Relaxed structures from a DFT study of C at the coincidence interface of Ru(0001) with bcc Ta(110)

They can include metastable forms and reference structures, such as a clean host or a free molecule. Learned potentials proposed many of the starting structures, and made any amorphous part.

A periodic cell (CRu83Ta40), relaxed in r2SCAN with the first 22 atoms held:
124
Lattice="-4.0563 7.0257 0 -6.7605 -7.0257 0 -0.5443 -0.341 24.4468" pbc="T T T"
Ta -5.84 -5.061 20.402
Ta -8.843 -3.606 20.443
Ta -6.482 -2.196 20.449
Ta -9.472 -0.865 20.43
Ta -4.063 -0.865 20.43
Ta -7.08 0.648 20.432
Ta -1.671 0.648 20.432
Ta -4.488 1.965 20.402
Ta -7.491 3.42 20.443
Ta -5.131 4.83 20.449
Ru -6.695 -4.581 22.696
Ru -5.197 -2.349 22.712
Ru -7.977 -2.241 22.729
Ru -2.569 -2.241 22.729
Ru -9.255 0.135 22.736
Ru -3.846 0.135 22.736
Ru -7.994 2.344 22.735
Ru -2.585 2.344 22.735
Ru -5.344 2.445 22.696
Ru -3.846 4.677 22.712
Ru -6.494 -0.021 22.759
Ru -1.085 -0.021 22.759
Ru -6.043 -5.855 0.43
Ru -7.428 -3.515 0.419
Ru -4.715 -3.536 0.417
Ru -8.762 -1.168 0.422
Ru -6.043 -1.201 0.428
Ru -3.354 -1.169 0.422
Ru -7.375 1.148 0.445
Ru -4.692 1.171 0.429
Ru -1.966 1.15 0.442
Ru -6.076 3.511 0.423
Ru -3.363 3.489 0.411
Ru -4.691 5.825 0.427
Ru -6.06 -4.309 2.532
Ru -7.407 -1.973 2.527
Ru -4.694 -1.978 2.526
Ru -1.998 -1.973 2.528
Ru -8.752 0.368 2.535
Ru -6.043 0.361 2.539
Ru -3.343 0.37 2.529
Ru -0.634 0.361 2.535
Ru -7.408 2.707 2.531
Ru -4.707 2.717 2.533
Ru -2 2.707 2.538
Ru -3.342 5.046 2.525
Ru -6.054 -5.89 4.684
Ru -7.407 -3.552 4.676
Ru -4.703 -3.547 4.677
Ru -8.76 -1.209 4.683
Ru -6.052 -1.205 4.676
Ru -3.349 -1.208 4.671
Ru -7.407 1.135 4.679
Ru -4.702 1.137 4.682
Ru -1.998 1.135 4.673
Ru -6.055 3.475 4.681
Ru -3.353 3.478 4.672
Ru -4.699 5.819 4.676
Ru -6.048 -4.344 6.82
Ru -7.397 -2.011 6.817
Ru -4.7 -1.995 6.81
Ru -8.765 0.336 6.825
Ru -3.356 0.343 6.817
Ru -0.66 0.348 6.817
Ru -6.066 0.351 6.816
Ru -7.409 2.692 6.823
Ru -4.695 2.687 6.826
Ru -2.006 2.688 6.821
Ru -6.044 5.018 6.813
Ru -3.349 5.025 6.82
Ru -6.086 -5.921 8.936
Ru -7.417 -3.622 8.902
Ru -4.706 -3.539 8.93
Ru -8.735 -1.258 8.903
Ru -6.053 -1.223 8.918
Ru -3.32 -1.246 8.896
Ru -7.435 1.131 8.919
Ru -4.727 1.105 8.942
Ru -2.038 1.163 8.916
Ru -6.042 3.439 8.931
Ru -3.34 3.452 8.93
Ru -4.698 5.804 8.928
Ru -8.817 0.298 11.035
Ru -3.398 0.299 11.028
Ru -5.961 -4.436 11.084
Ru -7.298 -2.18 11.053
Ru -4.646 -1.901 11.054
Ru -6.234 0.297 11.083
Ru -0.818 0.435 11.06
Ru -4.699 2.564 11.145
Ru -7.425 2.729 11.061
Ru -5.905 4.918 11.085
Ru -3.308 5.122 11.073
C -8.791 -3.106 12.132
Ta -7.383 -4.182 13.302
Ta -2.976 1.495 13.272
Ta -4.965 -2.85 13.354
Ta -7.966 -1.31 13.357
Ta -2.563 -1.341 13.358
Ta -10.812 -0.015 13.369
Ta -5.341 -0.011 13.375
Ta -8.419 1.433 13.358
Ta -6.056 2.807 13.362
Ta -3.696 4.204 13.469
Ta -5.905 -4.93 15.725
Ta -6.45 -2.125 15.711
Ta -9.416 -0.729 15.723
Ta -4.003 -0.725 15.719
Ta -6.954 0.666 15.728
Ta -1.567 0.683 15.709
Ta -4.537 2.099 15.717
Ta -7.517 3.479 15.725
Ta -8.856 -3.545 15.761
Ta -5.127 4.913 15.774
Ta -7.379 -4.285 18.05
Ta -4.975 -2.871 18.061
Ta -7.927 -1.48 18.061
Ta -2.53 -1.481 18.073
Ta -10.926 -0.051 18.066
Ta -5.511 -0.054 18.058
Ta -8.472 1.341 18.071
Ta -3.062 1.351 18.067
Ta -6.03 2.74 18.052
Ta -3.623 4.166 18.081

A periodic cell (Ru84Ta40), relaxed in r2SCAN with the first 22 atoms held:
124
Lattice="-4.0563 7.0257 0 -6.7605 -7.0257 0 -0.5443 -0.341 24.4468" pbc="T T T"
Ta -5.84 -5.061 20.402
Ta -8.843 -3.606 20.443
Ta -6.482 -2.196 20.449
Ta -9.472 -0.865 20.43
Ta -4.063 -0.865 20.43
Ta -7.08 0.648 20.432
Ta -1.671 0.648 20.432
Ta -4.488 1.965 20.402
Ta -7.491 3.42 20.443
Ta -5.131 4.83 20.449
Ru -6.695 -4.581 22.696
Ru -5.197 -2.349 22.712
Ru -7.977 -2.241 22.729
Ru -2.569 -2.241 22.729
Ru -9.255 0.135 22.736
Ru -3.846 0.135 22.736
Ru -7.994 2.344 22.735
Ru -2.585 2.344 22.735
Ru -5.344 2.445 22.696
Ru -3.846 4.677 22.712
Ru -6.494 -0.021 22.759
Ru -1.085 -0.021 22.759
Ru -6.043 -5.843 0.428
Ru -7.426 -3.502 0.422
Ru -4.714 -3.525 0.414
Ru -8.76 -1.156 0.42
Ru -6.041 -1.189 0.426
Ru -3.351 -1.156 0.42
Ru -7.374 1.162 0.444
Ru -4.691 1.183 0.428
Ru -1.966 1.161 0.444
Ru -6.074 3.524 0.422
Ru -3.362 3.501 0.414
Ru -4.689 5.836 0.426
Ru -6.056 -4.286 2.533
Ru -7.403 -1.951 2.528
Ru -4.691 -1.959 2.526
Ru -1.995 -1.951 2.528
Ru -8.749 0.39 2.532
Ru -6.04 0.382 2.535
Ru -3.34 0.391 2.532
Ru -0.632 0.382 2.535
Ru -7.405 2.73 2.53
Ru -4.704 2.74 2.532
Ru -1.997 2.73 2.53
Ru -3.339 5.067 2.526
Ru -6.05 -5.855 4.67
Ru -7.403 -3.517 4.679
Ru -4.7 -3.515 4.678
Ru -8.755 -1.175 4.674
Ru -6.047 -1.173 4.674
Ru -3.346 -1.175 4.674
Ru -7.403 1.168 4.673
Ru -4.698 1.171 4.67
Ru -1.995 1.168 4.673
Ru -6.051 3.509 4.679
Ru -3.348 3.511 4.678
Ru -4.695 5.852 4.674
Ru -6.047 -4.299 6.822
Ru -7.391 -1.961 6.814
Ru -4.692 -1.952 6.82
Ru -1.983 -1.961 6.814
Ru -8.757 0.383 6.815
Ru -6.058 0.394 6.814
Ru -3.348 0.383 6.815
Ru -0.649 0.394 6.814
Ru -7.405 2.734 6.825
Ru -4.694 2.727 6.822
Ru -1.996 2.734 6.825
Ru -3.339 5.073 6.82
Ru -6.061 -5.868 8.924
Ru -7.398 -3.528 8.931
Ru -4.706 -3.5 8.928
Ru -8.719 -1.188 8.908
Ru -6.044 -1.163 8.922
Ru -3.31 -1.188 8.908
Ru -7.431 1.177 8.926
Ru -4.71 1.158 8.924
Ru -2.022 1.177 8.926
Ru -6.046 3.498 8.931
Ru -3.353 3.526 8.928
Ru -4.692 5.862 8.922
Ru -6.015 -4.364 11.072
Ru -7.274 -2.029 11.078
Ru -10.057 -1.888 11.06
Ru -4.649 -1.888 11.059
Ru -8.806 0.33 11.06
Ru -3.398 0.329 11.061
Ru -6.126 0.466 11.059
Ru -0.717 0.466 11.059
Ru -4.663 2.662 11.072
Ru -7.446 2.775 11.077
Ru -2.037 2.776 11.078
Ru -5.923 4.998 11.078
Ta -7.403 -4.311 13.346
Ta -6.051 2.714 13.346
Ta -5.001 -2.958 13.355
Ta -8.042 -1.464 13.377
Ta -2.633 -1.465 13.377
Ta -10.858 -0.159 13.376
Ta -5.449 -0.159 13.376
Ta -8.437 1.327 13.365
Ta -3.028 1.327 13.365
Ta -3.649 4.068 13.355
Ta -5.922 -5.003 15.724
Ta -8.882 -3.624 15.724
Ta -6.474 -2.207 15.739
Ta -9.443 -0.801 15.728
Ta -4.035 -0.801 15.728
Ta -6.985 0.59 15.739
Ta -1.576 0.59 15.739
Ta -4.57 2.022 15.724
Ta -7.529 3.402 15.724
Ta -5.121 4.819 15.739
Ta -7.39 -4.324 18.05
Ta -4.984 -2.904 18.069
Ta -7.945 -1.524 18.07
Ta -2.537 -1.524 18.07
Ta -10.937 -0.096 18.067
Ta -5.529 -0.096 18.067
Ta -8.484 1.305 18.07
Ta -3.076 1.305 18.069
Ta -6.037 2.702 18.05
Ta -3.631 4.122 18.069

A slab (CRu84Ta40), relaxed in r2SCAN with the first 22 atoms held:
125
Lattice="-4.0563 7.0257 0 -6.7605 -7.0257 0 0 0 34.99" pbc="T T F"
Ta -5.84 -5.061 13.443
Ta -4.488 1.965 13.443
Ta -6.482 -2.196 13.49
Ta -9.472 -0.865 13.47
Ta -4.063 -0.865 13.47
Ta -7.08 0.648 13.472
Ta -1.671 0.648 13.472
Ta -7.491 3.42 13.483
Ta -2.083 3.42 13.483
Ta -5.131 4.83 13.49
Ru -6.695 -4.581 15.737
Ru -5.344 2.445 15.737
Ru -5.197 -2.349 15.753
Ru -7.977 -2.241 15.77
Ru -2.569 -2.241 15.77
Ru -6.494 -0.021 15.8
Ru -1.085 -0.021 15.8
Ru -9.255 0.135 15.776
Ru -3.846 0.135 15.776
Ru -7.994 2.344 15.776
Ru -2.585 2.344 15.776
Ru -3.846 4.677 15.753
C -5.11 4.813 6.165
Ta -2.893 -1.361 6.435
Ta -8.491 1.302 6.433
Ta -3.27 3.964 6.43
Ta -7.349 -4.364 6.463
Ta -5.056 -2.969 6.481
Ta -7.869 -1.452 6.487
Ta -5.574 -0.061 6.461
Ta -3.081 1.302 6.474
Ta -6.019 2.838 6.499
Ta -4.2 6.788 6.501
Ta -5.908 -5.052 8.745
Ta -3.507 -3.587 8.748
Ta -7.013 0.63 8.744
Ta -5.111 4.814 8.681
Ta -6.463 -2.211 8.802
Ta -9.418 -0.835 8.754
Ta -4.103 -0.766 8.834
Ta -1.602 0.574 8.763
Ta -4.559 2.03 8.762
Ta -2.061 3.371 8.829
Ta -7.377 -4.34 11.096
Ta -4.978 -2.898 11.114
Ta -7.947 -1.523 11.116
Ta -2.529 -1.522 11.107
Ta -5.541 -0.082 11.114
Ta -0.121 -0.122 11.089
Ta -8.488 1.305 11.109
Ta -3.08 1.304 11.118
Ta -6.039 2.724 11.072
Ta -3.637 4.126 11.105
Ru -6.587 -6.182 17.916
Ru -5.257 -3.866 17.905
Ru -7.969 -3.842 17.913
Ru -9.303 -1.495 17.911
Ru -6.585 -1.531 17.916
Ru -3.895 -1.496 17.911
Ru -7.917 0.821 17.933
Ru -5.235 0.844 17.916
Ru -2.508 0.82 17.933
Ru -6.617 3.184 17.913
Ru -3.905 3.16 17.904
Ru -5.234 5.495 17.915
Ru -6.601 -4.625 20.021
Ru -7.949 -2.289 20.017
Ru -5.237 -2.296 20.016
Ru -2.541 -2.289 20.018
Ru -6.585 0.045 20.026
Ru -1.177 0.044 20.026
Ru -9.294 0.053 20.022
Ru -3.886 0.053 20.022
Ru -7.949 2.392 20.02
Ru -5.249 2.401 20.021
Ru -2.541 2.392 20.019
Ru -3.885 4.73 20.016
Ru -6.592 -6.193 22.157
Ru -7.946 -3.853 22.162
Ru -5.242 -3.852 22.162
Ru -9.299 -1.509 22.158
Ru -6.592 -1.511 22.156
Ru -3.89 -1.509 22.159
Ru -7.945 0.831 22.158
Ru -5.24 0.833 22.156
Ru -2.536 0.831 22.157
Ru -6.594 3.173 22.162
Ru -3.89 3.174 22.162
Ru -5.24 5.514 22.156
Ru -6.593 -4.632 24.306
Ru -7.945 -2.29 24.304
Ru -5.241 -2.289 24.304
Ru -2.537 -2.29 24.304
Ru -9.296 0.052 24.305
Ru -6.593 0.052 24.305
Ru -3.888 0.051 24.304
Ru -1.185 0.052 24.305
Ru -7.945 2.394 24.305
Ru -5.241 2.394 24.306
Ru -2.537 2.394 24.305
Ru -3.889 4.736 24.304
Ru -6.594 -6.193 26.437
Ru -7.946 -3.852 26.439
Ru -5.241 -3.852 26.438
Ru -9.297 -1.509 26.44
Ru -6.593 -1.51 26.44
Ru -3.889 -1.509 26.44
Ru -7.946 0.832 26.44
Ru -5.242 0.833 26.437
Ru -2.537 0.832 26.44
Ru -6.594 3.174 26.439
Ru -3.889 3.174 26.438
Ru -5.241 5.516 26.44
Ru -6.593 -4.632 28.483
Ru -7.946 -2.29 28.483
Ru -5.242 -2.29 28.483
Ru -2.537 -2.29 28.483
Ru -9.3 0.051 28.483
Ru -6.595 0.05 28.483
Ru -3.891 0.051 28.483
Ru -1.186 0.05 28.483
Ru -7.946 2.393 28.483
Ru -5.241 2.394 28.482
Ru -2.538 2.393 28.483
Ru -3.89 4.736 28.483

A slab (CRu84Ta40), relaxed in r2SCAN with the first 22 atoms held:
125
Lattice="-4.0563 7.0257 0 -6.7605 -7.0257 0 0 0 34.99" pbc="T T F"
Ta -5.84 -5.061 13.443
Ta -4.488 1.965 13.443
Ta -6.482 -2.196 13.49
Ta -9.472 -0.865 13.47
Ta -4.063 -0.865 13.47
Ta -7.08 0.648 13.472
Ta -1.671 0.648 13.472
Ta -7.491 3.42 13.483
Ta -2.083 3.42 13.483
Ta -5.131 4.83 13.49
Ru -6.695 -4.581 15.737
Ru -5.344 2.445 15.737
Ru -5.197 -2.349 15.753
Ru -7.977 -2.241 15.77
Ru -2.569 -2.241 15.77
Ru -6.494 -0.021 15.8
Ru -1.085 -0.021 15.8
Ru -9.255 0.135 15.776
Ru -3.846 0.135 15.776
Ru -7.994 2.344 15.776
Ru -2.585 2.344 15.776
Ru -3.846 4.677 15.753
Ta -7.412 -4.319 6.499
Ta -4.973 -2.914 6.499
Ta -7.949 -1.505 6.504
Ta -2.54 -1.505 6.504
Ta -5.511 -0.103 6.499
Ta -0.103 -0.103 6.498
Ta -8.49 1.303 6.502
Ta -3.082 1.304 6.502
Ta -6.06 2.707 6.499
Ta -3.621 4.111 6.499
Ta -5.918 -5.017 8.765
Ta -3.484 -3.613 8.759
Ta -6.462 -2.211 8.764
Ta -9.44 -0.806 8.764
Ta -4.031 -0.805 8.764
Ta -7.001 0.598 8.765
Ta -1.593 0.598 8.765
Ta -4.566 2.008 8.765
Ta -2.132 3.412 8.759
Ta -5.11 4.815 8.764
Ta -7.392 -4.325 11.09
Ta -4.983 -2.902 11.107
Ta -7.942 -1.518 11.108
Ta -2.534 -1.519 11.108
Ta -5.528 -0.097 11.108
Ta -0.119 -0.097 11.108
Ta -8.488 1.305 11.111
Ta -3.079 1.304 11.111
Ta -6.04 2.701 11.09
Ta -3.631 4.124 11.107
Ru -6.586 -6.183 17.917
Ru -5.256 -3.866 17.905
Ru -7.97 -3.843 17.913
Ru -9.304 -1.497 17.911
Ru -6.585 -1.531 17.915
Ru -3.894 -1.496 17.91
Ru -7.916 0.821 17.934
Ru -5.234 0.843 17.918
Ru -2.507 0.82 17.934
Ru -6.617 3.184 17.913
Ru -3.904 3.16 17.905
Ru -5.233 5.493 17.903
Ru -6.602 -4.626 20.02
Ru -7.95 -2.291 20.017
Ru -5.235 -2.297 20.015
Ru -2.539 -2.29 20.023
Ru -6.585 0.043 20.026
Ru -1.176 0.043 20.032
Ru -9.294 0.052 20.019
Ru -3.885 0.052 20.019
Ru -7.95 2.392 20.02
Ru -5.248 2.4 20.018
Ru -2.54 2.392 20.022
Ru -3.885 4.73 20.02
Ru -5.239 5.513 22.149
Ru -6.593 -6.192 22.163
Ru -7.946 -3.854 22.163
Ru -5.243 -3.852 22.159
Ru -9.298 -1.512 22.164
Ru -6.592 -1.515 22.154
Ru -3.89 -1.511 22.163
Ru -7.945 0.831 22.154
Ru -5.24 0.831 22.151
Ru -2.534 0.83 22.163
Ru -6.595 3.172 22.167
Ru -3.888 3.175 22.166
Ru -6.592 -4.634 24.31
Ru -7.947 -2.291 24.308
Ru -5.239 -2.29 24.304
Ru -2.537 -2.292 24.312
Ru -9.298 0.05 24.288
Ru -6.594 0.05 24.295
Ru -3.888 0.05 24.286
Ru -1.183 0.052 24.312
Ru -7.944 2.395 24.304
Ru -5.242 2.393 24.286
Ru -2.539 2.392 24.312
Ru -3.886 4.735 24.312
Ru -6.592 -6.194 26.449
Ru -7.947 -3.853 26.435
Ru -5.238 -3.847 26.436
Ru -6.591 -1.513 26.434
Ru -3.888 -1.505 26.446
Ru -7.943 0.833 26.433
Ru -5.246 0.828 26.43
Ru -2.535 0.831 26.445
Ru -6.592 3.169 26.443
Ru -3.892 3.173 26.443
Ru -5.242 5.516 26.412
Ru -9.298 -1.508 26.451
Ru -6.59 -4.627 28.487
Ru -7.952 -2.295 28.489
Ru -5.233 -2.273 28.49
Ru -2.617 -2.335 28.55
Ru -6.597 0.048 28.48
Ru -9.247 0.078 28.478
Ru -3.943 0.08 28.476
Ru -5.247 2.327 28.475
Ru -7.941 2.386 28.486
Ru -2.541 2.393 28.492
Ru -1.181 0.149 28.553
Ru -3.807 4.69 28.553
C -5.241 5.52 29.517

A slab (Ru84Ta40), relaxed in r2SCAN with the first 22 atoms held:
124
Lattice="-4.0563 7.0257 0 -6.7605 -7.0257 0 0 0 34.99" pbc="T T F"
Ta -5.84 -5.061 13.443
Ta -4.488 1.965 13.443
Ta -6.482 -2.196 13.49
Ta -9.472 -0.865 13.47
Ta -4.063 -0.865 13.47
Ta -7.08 0.648 13.472
Ta -1.671 0.648 13.472
Ta -7.491 3.42 13.483
Ta -2.083 3.42 13.483
Ta -5.131 4.83 13.49
Ru -6.695 -4.581 15.737
Ru -5.344 2.445 15.737
Ru -5.197 -2.349 15.753
Ru -7.977 -2.241 15.77
Ru -2.569 -2.241 15.77
Ru -6.494 -0.021 15.8
Ru -1.085 -0.021 15.8
Ru -9.255 0.135 15.776
Ru -3.846 0.135 15.776
Ru -7.994 2.344 15.776
Ru -2.585 2.344 15.776
Ru -3.846 4.677 15.753
Ta -7.412 -4.319 6.498
Ta -4.974 -2.915 6.499
Ta -7.949 -1.506 6.504
Ta -2.541 -1.506 6.504
Ta -5.512 -0.105 6.498
Ta -0.103 -0.104 6.498
Ta -8.49 1.302 6.501
Ta -3.082 1.302 6.501
Ta -6.06 2.706 6.498
Ta -3.621 4.111 6.499
Ta -5.918 -5.019 8.765
Ta -3.484 -3.614 8.759
Ta -6.462 -2.211 8.764
Ta -9.44 -0.806 8.764
Ta -4.032 -0.806 8.764
Ta -7.002 0.597 8.764
Ta -1.594 0.597 8.764
Ta -4.566 2.007 8.764
Ta -2.132 3.411 8.759
Ta -5.11 4.814 8.764
Ta -7.392 -4.326 11.09
Ta -4.983 -2.902 11.107
Ta -7.942 -1.519 11.108
Ta -2.534 -1.519 11.108
Ta -5.528 -0.098 11.108
Ta -0.119 -0.098 11.108
Ta -8.488 1.304 11.11
Ta -3.08 1.304 11.11
Ta -6.04 2.7 11.089
Ta -3.631 4.123 11.106
Ru -6.587 -6.182 17.916
Ru -5.257 -3.866 17.904
Ru -7.97 -3.842 17.913
Ru -9.304 -1.496 17.91
Ru -6.586 -1.531 17.915
Ru -3.895 -1.496 17.91
Ru -7.917 0.821 17.933
Ru -5.235 0.844 17.916
Ru -2.509 0.821 17.933
Ru -6.618 3.184 17.913
Ru -3.905 3.16 17.904
Ru -5.234 5.495 17.915
Ru -6.602 -4.624 20.021
Ru -7.95 -2.289 20.017
Ru -5.238 -2.296 20.016
Ru -2.541 -2.289 20.017
Ru -6.586 0.045 20.026
Ru -1.177 0.045 20.026
Ru -9.295 0.053 20.022
Ru -3.886 0.053 20.022
Ru -7.95 2.392 20.02
Ru -5.25 2.401 20.021
Ru -2.542 2.392 20.02
Ru -3.885 4.73 20.016
Ru -6.593 -6.193 22.156
Ru -7.947 -3.853 22.162
Ru -5.243 -3.851 22.161
Ru -9.3 -1.509 22.158
Ru -6.593 -1.511 22.156
Ru -3.891 -1.509 22.158
Ru -7.946 0.831 22.157
Ru -5.241 0.833 22.156
Ru -2.537 0.831 22.157
Ru -6.595 3.173 22.162
Ru -3.891 3.174 22.161
Ru -5.241 5.514 22.156
Ru -6.595 -4.632 24.306
Ru -7.946 -2.29 24.304
Ru -5.242 -2.289 24.304
Ru -2.538 -2.29 24.304
Ru -9.298 0.052 24.304
Ru -6.595 0.052 24.305
Ru -3.889 0.052 24.304
Ru -1.186 0.052 24.305
Ru -7.947 2.394 24.305
Ru -5.243 2.394 24.306
Ru -2.538 2.394 24.305
Ru -3.89 4.737 24.304
Ru -6.596 -6.193 26.437
Ru -7.948 -3.851 26.439
Ru -5.243 -3.851 26.438
Ru -9.299 -1.509 26.44
Ru -6.595 -1.51 26.439
Ru -3.891 -1.509 26.44
Ru -7.947 0.833 26.44
Ru -5.244 0.833 26.437
Ru -2.539 0.832 26.44
Ru -6.596 3.174 26.439
Ru -3.891 3.174 26.438
Ru -5.243 5.516 26.439
Ru -6.595 -4.632 28.482
Ru -7.948 -2.29 28.483
Ru -5.244 -2.289 28.483
Ru -2.539 -2.29 28.483
Ru -9.302 0.051 28.483
Ru -6.596 0.051 28.483
Ru -3.893 0.051 28.483
Ru -1.188 0.051 28.483
Ru -7.948 2.393 28.483
Ru -5.243 2.394 28.482
Ru -2.539 2.393 28.483
Ru -3.892 4.736 28.483
